Relaxed surfaces of BaGe2Ti10Tc8 (P4/nmm)

Miller indices refer to the conventional cell with roughly a = 4.4 Å, c = 38.3 Å. A slab's termination, or an adsorbate's site, needn't be the most stable one. Unless it was free, the lattice is the bulk crystal's, which may come from another functional.

A (001) slab (2 Ba, 4 Ge, 16 Tc and 20 Ti atoms), relaxed in r2SCAN:
42
Lattice="4.4322 0 0 0 4.4322 0 0 0 48.9397" pbc="T T F"
Ba 3.324 3.324 7.992
Ge 1.108 1.108 9.364
Ti 3.324 1.108 10.917
Ti 1.108 3.324 10.917
Tc 1.108 1.108 12.274
Tc 3.324 3.324 12.257
Ti 3.324 1.108 13.883
Ti 1.108 3.324 13.883
Tc 1.108 1.108 15.373
Tc 3.324 3.324 15.378
Ti 3.324 1.108 16.92
Ti 1.108 3.324 16.92
Tc 1.108 1.108 18.476
Tc 3.324 3.324 18.478
Ti 3.324 1.108 19.952
Ti 1.108 3.324 19.952
Tc 1.108 1.108 21.57
Tc 3.324 3.324 21.57
Ti 3.324 1.108 22.931
Ti 1.108 3.324 22.931
Ge 1.108 1.108 24.47
Ge 3.324 3.324 24.47
Ti 3.324 1.108 26.009
Ti 1.108 3.324 26.009
Tc 1.108 1.108 27.37
Tc 3.324 3.324 27.37
Ti 3.324 1.108 28.987
Ti 1.108 3.324 28.987
Tc 1.108 1.108 30.462
Tc 3.324 3.324 30.464
Ti 3.324 1.108 32.019
Ti 1.108 3.324 32.019
Tc 1.108 1.108 33.562
Tc 3.324 3.324 33.567
Ti 3.324 1.108 35.057
Ti 1.108 3.324 35.057
Tc 1.108 1.108 36.683
Tc 3.324 3.324 36.665
Ti 3.324 1.108 38.023
Ti 1.108 3.324 38.023
Ge 3.324 3.324 39.576
Ba 1.108 1.108 40.947

A (001) slab with Ba2 beyond the crystal's formula (4 Ba, 4 Ge, 16 Tc and 20 Ti atoms), relaxed in r2SCAN:
44
Lattice="4.4322 0 0 0 4.4322 0 0 0 57.9915" pbc="T T F"
Ba 1.108 1.108 8.863
Ba 3.324 3.324 12.466
Ge 1.108 1.108 13.908
Ti 3.324 1.108 15.434
Ti 1.108 3.324 15.434
Tc 1.108 1.108 16.803
Tc 3.324 3.324 16.788
Ti 3.324 1.108 18.406
Ti 1.108 3.324 18.406
Tc 1.108 1.108 19.902
Tc 3.324 3.324 19.906
Ti 3.324 1.108 21.446
Ti 1.108 3.324 21.446
Tc 1.108 1.108 23.002
Tc 3.324 3.324 23.004
Ti 3.324 1.108 24.478
Ti 1.108 3.324 24.478
Tc 1.108 1.108 26.096
Tc 3.324 3.324 26.096
Ti 3.324 1.108 27.457
Ti 1.108 3.324 27.457
Ge 1.108 1.108 28.996
Ge 3.324 3.324 28.996
Ti 3.324 1.108 30.535
Ti 1.108 3.324 30.535
Tc 1.108 1.108 31.896
Tc 3.324 3.324 31.896
Ti 3.324 1.108 33.513
Ti 1.108 3.324 33.513
Tc 1.108 1.108 34.988
Tc 3.324 3.324 34.989
Ti 3.324 1.108 36.546
Ti 1.108 3.324 36.546
Tc 1.108 1.108 38.085
Tc 3.324 3.324 38.089
Ti 3.324 1.108 39.585
Ti 1.108 3.324 39.585
Tc 1.108 1.108 41.204
Tc 3.324 3.324 41.188
Ti 3.324 1.108 42.557
Ti 1.108 3.324 42.557
Ge 3.324 3.324 44.083
Ba 1.108 1.108 45.525
Ba 3.324 3.324 49.128

A (001) slab with Ba4 beyond the crystal's formula (6 Ba, 4 Ge, 16 Tc and 20 Ti atoms), relaxed in r2SCAN:
46
Lattice="4.4322 0 0 0 4.4322 0 0 0 60.9826" pbc="T T F"
Ba 3.324 3.324 6.996
Ba 1.108 1.108 10.303
Ba 3.324 3.324 13.973
Ge 1.108 1.108 15.405
Ti 3.324 1.108 16.931
Ti 1.108 3.324 16.931
Tc 1.108 1.108 18.298
Tc 3.324 3.324 18.284
Ti 3.324 1.108 19.902
Ti 1.108 3.324 19.902
Tc 1.108 1.108 21.397
Tc 3.324 3.324 21.401
Ti 3.324 1.108 22.942
Ti 1.108 3.324 22.942
Tc 1.108 1.108 24.498
Tc 3.324 3.324 24.499
Ti 3.324 1.108 25.974
Ti 1.108 3.324 25.974
Tc 1.108 1.108 27.591
Tc 3.324 3.324 27.592
Ti 3.324 1.108 28.952
Ti 1.108 3.324 28.952
Ge 1.108 1.108 30.491
Ge 3.324 3.324 30.491
Ti 3.324 1.108 32.03
Ti 1.108 3.324 32.03
Tc 1.108 1.108 33.391
Tc 3.324 3.324 33.391
Ti 3.324 1.108 35.008
Ti 1.108 3.324 35.008
Tc 1.108 1.108 36.483
Tc 3.324 3.324 36.484
Ti 3.324 1.108 38.041
Ti 1.108 3.324 38.041
Tc 1.108 1.108 39.581
Tc 3.324 3.324 39.586
Ti 3.324 1.108 41.08
Ti 1.108 3.324 41.08
Tc 1.108 1.108 42.699
Tc 3.324 3.324 42.685
Ti 3.324 1.108 44.051
Ti 1.108 3.324 44.051
Ge 3.324 3.324 45.578
Ba 1.108 1.108 47.01
Ba 3.324 3.324 50.68
Ba 1.108 1.108 53.987
